Relaxed structures from a DFT study of randomly placed Si atoms on Mo sites in MoSi2 (I4/mmm); 3.2 per 100 lattice sites, or 10% of the Mo sites

They can include metastable forms, forms that only their symmetry keeps from distorting, and reference structures, such as a clean host or a free molecule. Many lattices were held, and may come from another functional. Learned potentials proposed many of the starting structures, and made any amorphous part.

A periodic cell (57 Mo and 132 Si atoms), relaxed in PBEsol with the lattice free:
189
Lattice="-11.2654 4.8115 3.912 6.4216 9.6104 7.7936 1.6173 8.0092 -11.701" pbc="T T T"
Si 1.485 7.901 -9.215
Si -4.832 11.219 -9.062
Si -1.627 11.205 -9.092
Si 2.917 9.355 -7.89
Mo -0.016 6.386 -7.847
Mo -3.218 9.598 -7.765
Mo 0.036 9.605 -7.83
Mo -6.419 12.831 -7.767
Mo 3.216 12.847 -7.771
Si 1.489 7.912 -6.486
Si -1.607 7.994 -6.527
Si -8.032 11.216 -6.503
Si -4.812 11.231 -6.496
Si -1.606 11.224 -6.527
Si 1.581 11.273 -6.525
Si -3.116 6.288 -5.254
Si -0.01 6.375 -5.194
Si -0.013 9.618 -5.208
Si 3.211 9.634 -5.195
Si -3.185 9.671 -5.178
Si -6.374 12.82 -5.181
Si -3.202 12.829 -5.202
Si -0.015 12.823 -5.201
Si 3.171 12.836 -5.188
Si -0.031 16.016 -5.188
Si 3.196 16.001 -5.16
Si -6.432 9.638 -5.134
Si -6.422 16.052 -5.133
Si -4.562 7.741 -3.962
Mo -1.574 4.796 -3.901
Mo -1.628 7.989 -3.913
Mo 1.582 8.009 -3.92
Mo -4.817 11.246 -3.89
Mo -1.6 11.221 -3.907
Mo 1.588 11.211 -3.917
Mo 4.833 11.23 -3.894
Mo -8.063 11.29 -3.895
Si 4.99 14.074 -3.867
Mo -4.797 14.429 -3.889
Mo -1.619 14.411 -3.902
Mo 1.547 14.421 -3.886
Mo -4.788 17.604 -3.879
Mo -1.593 17.61 -3.89
Mo 1.558 17.616 -3.884
Si 6.376 16.016 -2.732
Si 0.095 3.249 -2.586
Si -3.104 6.301 -2.556
Si 0.012 6.401 -2.593
Si -9.641 9.648 -2.614
Si -0.013 9.61 -2.623
Si 3.197 9.616 -2.611
Si -6.439 9.656 -2.621
Si -3.198 9.668 -2.62
Si -6.394 12.844 -2.605
Si -3.201 12.822 -2.597
Si -0.016 12.813 -2.609
Si 3.127 12.792 -2.604
Si -6.435 16.036 -2.608
Si -3.178 16.01 -2.606
Si -0.03 16.009 -2.592
Si 3.18 16.02 -2.64
Si -0.002 19.198 -2.578
Si 3.085 19.116 -2.527
Si -4.832 4.833 -1.286
Si -1.574 4.783 -1.254
Si 1.639 4.843 -1.271
Si -4.838 8.045 -1.302
Si -1.593 8.023 -1.297
Si 1.605 8.021 -1.282
Si -8.038 8.059 -1.283
Si -8.027 11.237 -1.287
Si -4.83 11.248 -1.279
Si -1.611 11.216 -1.285
Si 1.585 11.201 -1.29
Si 4.819 11.193 -1.282
Si -4.806 14.437 -1.277
Si -1.605 14.41 -1.281
Si 1.578 14.411 -1.283
Si 4.804 14.374 -1.315
Si -4.729 17.541 -1.325
Si -1.614 17.628 -1.281
Si 1.581 17.566 -1.261
Si 4.797 17.604 -1.331
Si -1.571 20.804 -1.281
Mo 0.054 3.23 0.014
Mo -6.45 6.448 -0.003
Mo -3.21 6.446 -0.018
Mo 0.015 6.428 -0.002
Mo 3.221 6.424 0.02
Mo -9.635 9.642 0.013
Mo -3.225 9.613 -0.022
Mo -0.017 9.618 -0.006
Mo 3.189 9.618 0.021
Mo -6.44 9.652 0.004
Mo -3.219 12.823 0.014
Mo -0.021 12.819 0
Mo 3.195 12.801 0.002
Mo -6.443 12.858 0.001
Mo -3.2 16.003 0.016
Mo -0.019 16.016 0.036
Mo 3.218 15.987 -0.018
Mo -3.207 19.222 -0.008
Mo -0.001 19.212 0.05
Si -3.559 2.974 0.1
Si -1.584 1.609 1.235
Si -8.014 4.825 1.319
Si -1.609 4.833 1.252
Si 1.631 4.849 1.326
Si -4.86 4.885 1.282
Si -8.028 8.049 1.312
Si -4.836 8.037 1.284
Si -1.607 8.022 1.282
Si 1.599 8.015 1.31
Si -8.037 11.245 1.305
Si -4.829 11.229 1.3
Si -1.623 11.212 1.287
Si 1.553 11.238 1.282
Si 4.828 11.22 1.291
Si -4.82 14.416 1.313
Si -1.617 14.404 1.295
Si 1.593 14.392 1.3
Si 4.835 14.368 1.271
Si -4.723 17.531 1.345
Si -1.62 17.63 1.308
Si 1.621 17.588 1.293
Si -0.019 3.297 2.602
Si -9.622 6.422 2.617
Si -6.442 6.437 2.627
Si -3.226 6.436 2.596
Si -0.029 6.406 2.605
Si -6.439 9.635 2.632
Si -3.224 9.622 2.611
Si -0.03 9.609 2.603
Si 3.047 9.704 2.601
Si -6.444 12.836 2.634
Si -3.228 12.812 2.624
Si -0.04 12.837 2.61
Si 6.528 12.871 2.578
Si -3.208 15.994 2.633
Si -0.072 15.999 2.622
Si -3.231 19.243 2.582
Si 3.249 6.43 2.669
Si 3.189 12.787 2.657
Si 4.706 8.541 3.814
Mo -4.827 4.818 3.881
Mo -1.636 4.816 3.878
Mo -8.06 8.024 3.944
Mo -4.833 8.024 3.895
Mo -1.63 8.014 3.894
Mo 1.533 7.983 3.923
Mo -4.825 11.222 3.912
Mo -1.613 11.216 3.897
Si 5.17 11.221 3.888
Mo 1.517 11.258 3.917
Mo -4.819 14.417 3.944
Mo -1.628 14.421 3.908
Mo 1.577 14.465 3.913
Mo -4.794 17.617 3.907
Mo -1.634 17.663 3.906
Si -9.679 6.393 5.185
Si -6.424 6.434 5.199
Si -3.237 6.423 5.173
Si -0.046 6.416 5.204
Si 3.296 6.479 5.186
Si -6.439 9.616 5.223
Si -3.237 9.624 5.19
Si -0.052 9.574 5.196
Si 3.079 9.702 5.184
Si -6.434 12.811 5.196
Si -3.194 12.789 5.192
Si -0.046 12.85 5.206
Si 3.213 12.776 5.239
Si -3.204 16.033 5.205
Si -0.067 16.029 5.188
Si 4.78 8.015 6.428
Si -4.821 8.031 6.505
Si -1.619 11.189 6.511
Si 1.439 11.153 6.485
Si 4.819 11.309 6.474
Si -4.674 14.368 6.517
Si -1.593 14.433 6.521
Si -4.813 11.222 6.553
Mo 3.144 9.672 7.771
Mo -3.126 12.8 7.805
Mo -0.026 12.826 7.829
Mo -3.172 16.037 7.799
Si -4.827 11.252 9.056
Si -4.699 14.362 9.106
Mo -4.831 14.403 11.641

A periodic cell (57 Mo and 132 Si atoms), relaxed in PBEsol with the lattice free:
189
Lattice="-11.2234 4.8163 3.8713 6.4303 9.6156 7.8114 -1.637 8.0335 -11.7181" pbc="T T T"
Si -3.25 9.614 -10.436
Si -4.943 11.13 -9.174
Si -1.644 8.025 -9.123
Si -8.045 11.238 -9.115
Si -1.62 11.227 -9.064
Si -3.535 12.65 -7.891
Mo -6.458 9.611 -7.825
Mo -3.227 9.619 -7.814
Mo -0.052 9.585 -7.809
Mo -6.432 12.831 -7.83
Si -11.244 11.255 -6.559
Si -4.835 8.031 -6.516
Si -1.644 8.006 -6.51
Si -4.89 11.133 -6.512
Si -8.047 11.229 -6.528
Si -1.632 11.286 -6.452
Si -11.277 14.447 -6.544
Si -8.037 14.448 -6.517
Si -6.349 12.777 -5.261
Si -3.231 12.807 -5.311
Si 0.084 12.899 -5.262
Si -3.262 6.431 -5.191
Si -0.01 6.406 -5.205
Si -9.585 9.642 -5.196
Si -6.436 9.606 -5.207
Si -3.186 9.616 -5.169
Si -0.053 9.615 -5.214
Si -9.689 12.831 -5.217
Si -9.657 16.028 -5.205
Mo -1.627 4.821 -3.925
Mo -7.998 8.039 -3.906
Mo -4.848 8.012 -3.907
Mo -1.628 7.971 -3.907
Mo -11.269 11.191 -3.947
Mo -4.839 11.201 -3.93
Mo 1.601 11.234 -3.931
Mo -8.002 11.261 -3.919
Si -1.401 11.519 -3.882
Si -7.786 14.243 -3.868
Mo -1.636 14.441 -3.935
Mo -4.866 14.502 -3.922
Mo 1.598 14.465 -3.923
Mo -1.61 17.621 -3.915
Si -0.051 9.616 -2.676
Si -9.698 12.805 -2.652
Si -3.27 12.86 -2.665
Si -9.643 16.027 -2.686
Si 3.17 16.085 -2.658
Si -0.036 3.206 -2.62
Si -6.406 6.417 -2.616
Si -3.229 6.405 -2.607
Si -0.019 6.401 -2.614
Si -9.589 9.628 -2.636
Si -6.401 9.622 -2.597
Si -3.221 9.598 -2.645
Si -6.324 12.763 -2.571
Si 3.19 12.842 -2.633
Si 0.087 12.933 -2.584
Si -3.217 16.039 -2.618
Si -0.008 16.034 -2.63
Si -6.409 16.118 -2.63
Si -0.039 19.215 -2.641
Si -3.113 19.151 -2.545
Si -11.228 8.025 -1.35
Si 1.479 8.114 -1.386
Si -4.817 4.815 -1.288
Si -1.629 4.8 -1.294
Si -7.994 8.027 -1.294
Si -4.799 8.033 -1.291
Si -1.625 8.011 -1.306
Si -8.027 11.215 -1.31
Si -4.796 11.206 -1.292
Si 1.592 11.235 -1.326
Si -1.616 11.252 -1.317
Si -8.011 14.424 -1.319
Si -4.817 14.454 -1.305
Si -1.617 14.451 -1.305
Si 1.606 14.466 -1.295
Si -4.828 17.648 -1.304
Si -1.6 17.603 -1.274
Si 1.578 17.649 -1.305
Si -8.033 17.671 -1.349
Si -4.788 20.854 -1.312
Mo -9.648 12.843 -0.069
Mo -6.453 19.292 -0.077
Mo -3.248 3.185 -0.013
Mo -0.034 3.196 0.016
Mo -9.622 6.442 -0.023
Mo -6.39 6.43 -0.001
Mo -3.192 6.415 0.012
Mo 0.021 6.415 0.002
Mo -9.631 9.603 -0.025
Mo -6.413 9.629 0.024
Mo -3.205 9.626 -0.021
Mo -0.021 9.648 -0.041
Mo 3.176 9.6 -0.018
Mo -6.405 12.818 0.005
Mo -3.207 12.843 -0.033
Mo 3.219 12.818 -0.017
Mo 0.019 12.852 -0.018
Mo -6.439 16.049 -0.028
Mo -3.221 16.047 0.019
Mo -0.002 16.039 -0.006
Mo 3.181 16.061 -0.017
Mo -3.196 19.226 0.016
Si -8.059 11.245 1.247
Si -8.029 14.436 1.248
Si 1.571 4.736 1.309
Si -4.816 4.814 1.285
Si -1.624 4.8 1.28
Si -7.99 4.891 1.281
Si -8.003 8.026 1.293
Si -4.806 8.046 1.293
Si -1.601 8.044 1.278
Si 1.497 8.11 1.302
Si -4.797 11.232 1.29
Si -1.607 11.249 1.266
Si 1.593 11.239 1.267
Si -4.808 14.426 1.283
Si -1.608 14.449 1.288
Si 1.593 14.439 1.286
Si 4.704 14.521 1.318
Si -1.608 17.622 1.303
Si -4.86 17.673 1.258
Si -6.538 19.355 2.481
Si -9.635 6.428 2.576
Si -6.386 6.43 2.61
Si 0.005 6.436 2.615
Si 3.202 6.41 2.563
Si -3.216 6.475 2.615
Si -9.661 9.549 2.585
Si -6.394 9.633 2.641
Si -3.206 9.631 2.59
Si 3.206 9.644 2.589
Si -0.013 9.663 2.592
Si -6.377 12.831 2.603
Si -3.179 12.843 2.595
Si 0.003 12.838 2.605
Si 3.196 12.826 2.601
Si -6.437 15.974 2.573
Si 0 16.023 2.609
Si -3.191 16.044 2.651
Si -8.313 11.439 3.762
Si -5.113 17.901 3.76
Mo -7.995 4.832 3.892
Mo 1.628 4.83 3.895
Mo -8.016 8.005 3.893
Mo -4.8 8.027 3.906
Mo 1.632 8.035 3.864
Mo -1.589 8.066 3.883
Mo -4.765 11.249 3.906
Mo -1.601 11.223 3.906
Mo 1.603 11.229 3.888
Mo 4.806 11.242 3.876
Mo -4.788 14.422 3.888
Mo -1.584 14.431 3.913
Mo 1.607 14.43 3.898
Si -0.013 6.418 5.142
Si -6.42 15.98 5.148
Si 3.215 6.44 5.174
Si -3.176 6.455 5.195
Si -6.42 9.648 5.152
Si -3.197 9.626 5.191
Si 0.044 9.604 5.168
Si 3.215 9.641 5.173
Si -3.181 12.848 5.208
Si 0.018 12.834 5.187
Si 3.202 12.827 5.183
Si -6.383 12.854 5.159
Si -3.199 16.068 5.162
Si -1.58 8.025 6.493
Si 1.616 8.005 6.487
Si 4.822 8.041 6.479
Si -4.789 8.109 6.498
Si -1.488 11.129 6.469
Si -4.828 11.224 6.494
Si 1.615 11.215 6.497
Si 4.813 11.208 6.498
Si -4.799 14.44 6.506
Si -1.573 14.511 6.511
Mo -6.435 12.835 7.745
Mo -6.423 9.649 7.769
Mo 3.21 9.617 7.788
Mo -3.162 9.661 7.805
Mo -0.018 12.818 7.803
Si -2.898 12.598 7.876
Si -4.813 14.446 9.018
Si -4.836 11.237 9.054
Mo -4.796 14.433 11.644

A periodic cell (57 Mo and 132 Si atoms), relaxed in PBEsol with the lattice free:
189
Lattice="-4.8282 -4.818 11.7239 -9.6308 9.6179 0.0031 -6.4153 -9.6151 -7.7982" pbc="T T T"
Si -8.023 -8.02 -6.497
Si -14.458 -1.619 -6.512
Si -11.074 -4.659 -6.428
Si -9.629 -6.429 -5.181
Si -6.42 -6.422 -5.192
Si -12.87 -3.228 -5.197
Si -16.052 -0.006 -5.174
Si -12.869 -0.01 -5.181
Si -9.584 -3.146 -5.099
Si -7.729 -1.347 -3.98
Mo -11.23 -8.024 -3.872
Mo -8.028 -8.009 -3.877
Mo -11.248 -4.816 -3.899
Mo -8.026 -4.835 -3.901
Mo -4.811 -4.818 -3.915
Mo -17.65 -1.615 -3.875
Mo -14.451 -1.62 -3.892
Mo -11.311 -1.64 -3.871
Mo -14.448 1.599 -3.894
Mo -11.304 1.604 -3.888
Si -9.621 -9.628 -2.602
Si -12.819 -6.401 -2.615
Si -9.639 -6.399 -2.596
Si -6.413 -6.408 -2.609
Si -16.048 -3.24 -2.613
Si -12.882 -3.246 -2.607
Si -9.633 -3.213 -2.608
Si -6.436 -3.209 -2.635
Si -3.209 -3.215 -2.629
Si -16.041 0.001 -2.601
Si -12.881 0.003 -2.582
Si -6.302 0.065 -2.579
Si -12.853 3.216 -2.61
Si -9.606 3.168 -2.645
Si -9.757 -0.132 -2.481
Si -8.008 -7.962 -1.265
Si -14.46 -4.824 -1.283
Si -11.246 -4.8 -1.29
Si -8.018 -4.802 -1.298
Si -4.82 -4.792 -1.298
Si -17.569 -1.692 -1.305
Si -11.353 -1.712 -1.288
Si -14.459 -1.629 -1.274
Si -8.056 -1.554 -1.301
Si -4.795 -1.628 -1.31
Si -1.608 -1.614 -1.283
Si -14.454 1.615 -1.277
Si -11.255 1.642 -1.305
Si -4.762 1.561 -1.289
Si -11.251 4.81 -1.305
Si -8.105 4.827 -1.316
Si -11.246 -7.986 -1.245
Si -7.587 2.063 -1.07
Mo -9.64 -12.81 0.019
Si -9.496 -9.9 0.008
Mo -12.854 -6.38 0.019
Mo -9.638 -6.376 0.011
Mo -6.415 -6.398 0.003
Mo -16.052 -3.249 0.023
Mo -12.884 -3.233 0.035
Mo -9.657 -3.235 0.021
Mo -6.415 -3.203 -0.02
Mo -3.21 -3.209 0
Mo -6.37 -0.053 -0.013
Mo -16.055 -0.006 0.011
Mo -12.877 -0.013 0.036
Mo -3.198 -0.018 0.011
Mo -12.86 3.221 0.006
Mo -9.702 3.237 0.005
Mo -3.242 3.204 -0.002
Mo -9.649 6.413 0.002
Mo -6.429 6.353 -0.021
Mo -9.634 9.611 0.005
Si -9.979 -0.082 0.051
Si -6.129 3.526 0.167
Si -8.134 1.488 1.242
Si -11.319 -11.256 1.307
Si -11.252 -7.989 1.276
Si -8.013 -7.966 1.273
Si -17.673 -4.828 1.314
Si -14.462 -4.822 1.339
Si -11.245 -4.8 1.322
Si -8.013 -4.798 1.291
Si -4.823 -4.794 1.286
Si -17.575 -1.7 1.339
Si -14.469 -1.626 1.321
Si -8.005 -1.626 1.257
Si -4.803 -1.619 1.299
Si -1.609 -1.616 1.295
Si -4.791 1.53 1.315
Si -14.464 1.616 1.3
Si -11.328 1.678 1.325
Si -11.258 4.82 1.3
Si -8.11 4.819 1.298
Si -14.389 -7.91 1.364
Si -11.33 -1.706 1.364
Si -12.848 -9.603 2.631
Si -9.647 -9.633 2.628
Si -16.066 -6.404 2.645
Si -12.812 -6.381 2.648
Si -9.636 -6.399 2.62
Si -6.427 -6.409 2.614
Si -19.282 -3.233 2.637
Si -9.63 -3.22 2.618
Si -6.417 -3.201 2.602
Si -3.218 -3.21 2.626
Si -16.057 -0.001 2.622
Si -12.883 -0.007 2.637
Si -9.67 -0.019 2.645
Si -6.408 -0.014 2.602
Si -3.205 -0.016 2.632
Si -12.874 3.221 2.631
Si -9.654 3.21 2.604
Si -6.429 3.182 2.621
Si -9.651 6.406 2.62
Si -16.052 -3.244 2.661
Si -12.879 -3.235 2.675
Mo -11.271 -11.229 3.908
Mo -11.241 -8.016 3.914
Mo -8.04 -8.028 3.88
Mo -17.677 -4.845 3.929
Mo -11.231 -4.798 3.942
Mo -8.018 -4.814 3.896
Mo -4.829 -4.813 3.906
Mo -17.672 -1.624 3.903
Mo -14.48 -1.614 3.923
Mo -11.256 -1.609 3.93
Mo -8.023 -1.607 3.879
Mo -4.816 -1.61 3.934
Mo -14.473 1.605 3.905
Mo -11.261 1.601 3.909
Mo -8.033 1.605 3.867
Mo -11.256 4.81 3.915
Mo -8.047 4.793 3.894
Mo -14.427 -7.981 3.956
Mo -14.46 -4.814 4.001
Si -12.855 -9.628 5.223
Si -9.636 -9.636 5.193
Si -16.085 -6.439 5.235
Si -12.817 -6.423 5.214
Si -9.617 -6.414 5.195
Si -6.435 -6.424 5.185
Si -19.28 -3.216 5.209
Si -16.085 -3.215 5.239
Si -12.867 -3.181 5.25
Si -9.602 -3.193 5.191
Si -6.424 -3.225 5.179
Si -3.227 -3.226 5.2
Si -16.064 -0.015 5.198
Si -12.876 0.01 5.212
Si -9.654 -0.018 5.198
Si -6.429 0.006 5.19
Si -12.86 3.195 5.199
Si -9.662 3.205 5.188
Si -11.206 -8.073 6.531
Si -8.026 -8.035 6.513
Si -8.01 -4.831 6.502
Si -4.837 -4.826 6.52
Si -11.097 -4.736 6.49
Si -7.985 -1.668 6.471
Si -17.674 -1.611 6.529
Si -14.481 -1.597 6.545
Si -4.896 -1.64 6.528
Si -14.479 1.609 6.513
Si -11.28 1.604 6.524
Si -7.967 1.714 6.461
Si -11.257 4.791 6.523
Si -14.576 -4.85 6.615
Si -11.319 -1.653 6.576
Si -9.274 0.102 7.747
Mo -9.603 -6.428 7.798
Mo -6.44 -6.42 7.81
Mo -9.554 -3.23 7.814
Mo -6.434 -3.233 7.813
Mo -16.077 0 7.811
Mo -6.473 0.025 7.805
Mo -12.904 0.058 7.807
Mo -12.871 3.224 7.815
Mo -9.642 3.207 7.81
Si -13.009 -3.566 8.038
Si -11.122 -1.46 9.018
Si -8.018 -4.843 9.118
Si -4.836 -4.829 9.107
Si -7.983 -1.659 9.122
Si -14.487 1.602 9.104
Si -11.271 1.608 9.074
Si -9.594 0.041 10.282
Si -6.434 -3.238 10.447
Si -12.862 3.179 10.433
